Relaxed structures: Fm-3m TiN(100) on Fm-3m Fe3Al(100)

2 cells of TiN(100) on 1 of Fe3Al(100), with [010] along [011]; the film is strained by −3.9% and −3.9% in the plane and +1.5% along its normal. The learned potential PET-MAD placed the film on the substrate, for up to three pairs of terminations. DFT then relaxed up to 6 Å on each side of the interface, with the rest of the substrate held and the rest of the film rigid, and the same atoms of each slab alone.

The interface (4 Al, 12 Fe, 12 N and 12 Ti atoms), relaxed in r2SCAN+rVV10:
40
Lattice="4.0691 0 0 0 4.0691 0 0 0 35.84" pbc="T T F"
Fe 0 0 6.554
Al 2.035 2.035 6.554
Fe 2.035 0 7.993
Fe 0 2.035 7.993
Al 0 0 9.431
Fe 2.035 2.035 9.431
Fe 2.035 0 10.87
Fe 0 2.035 10.87
Fe 0 0 12.317
Al 2.035 2.035 12.317
Fe 2.035 0 13.764
Fe 0 2.035 13.764
Al 0 0.001 15.211
Fe 2.035 2.034 15.203
Fe 0.001 2.034 16.614
Fe 2.035 4.068 16.614
Ti 2.037 2.03 18.36
Ti 0.002 4.065 18.39
N 0.002 2.031 18.556
N 2.037 4.065 18.556
Ti 0.002 2.031 20.65
N 2.037 2.031 20.599
N 0.002 4.066 20.598
Ti 2.037 4.066 20.65
N 0.002 2.031 22.817
Ti 2.037 2.031 22.773
Ti 0.002 4.065 22.767
N 2.037 4.066 22.817
N 2.037 2.031 24.946
N 0.003 4.065 24.946
Ti 0.002 2.031 24.975
Ti 2.036 4.066 24.975
N 0.001 2.029 27.101
Ti 2.034 2.029 27.081
N 2.035 4.063 27.101
Ti 4.068 4.064 27.081
Ti 0.001 2.029 29.12
Ti 2.036 4.064 29.12
N 2.036 2.031 29.347
N 0.002 4.066 29.347

The strained slab of Fm-3m TiN(100) alone (12 N and 12 Ti atoms), relaxed in r2SCAN+rVV10:
24
Lattice="4.0691 0 0 0 4.0691 0 0 0 24" pbc="T T F"
N 0.004 2.033 6.554
N 2.038 4.067 6.554
Ti 2.038 2.033 6.735
Ti 0.004 4.068 6.735
N 2.038 2.033 8.74
N 0.003 4.068 8.74
Ti 0.004 2.033 8.819
Ti 2.038 4.068 8.82
Ti 2.038 2.033 10.887
Ti 0.003 4.068 10.887
N 0.003 2.033 10.956
N 2.038 4.068 10.956
Ti 0.003 2.034 13.088
N 2.039 2.033 13.06
N 0.004 4.067 13.06
Ti 2.038 4.068 13.088
N 0.002 2.031 15.215
Ti 2.035 2.031 15.195
Ti 0 4.066 15.195
N 2.036 4.065 15.215
Ti 0.002 2.031 17.233
Ti 2.037 4.066 17.233
N 2.037 2.033 17.461
N 0.003 4.068 17.461
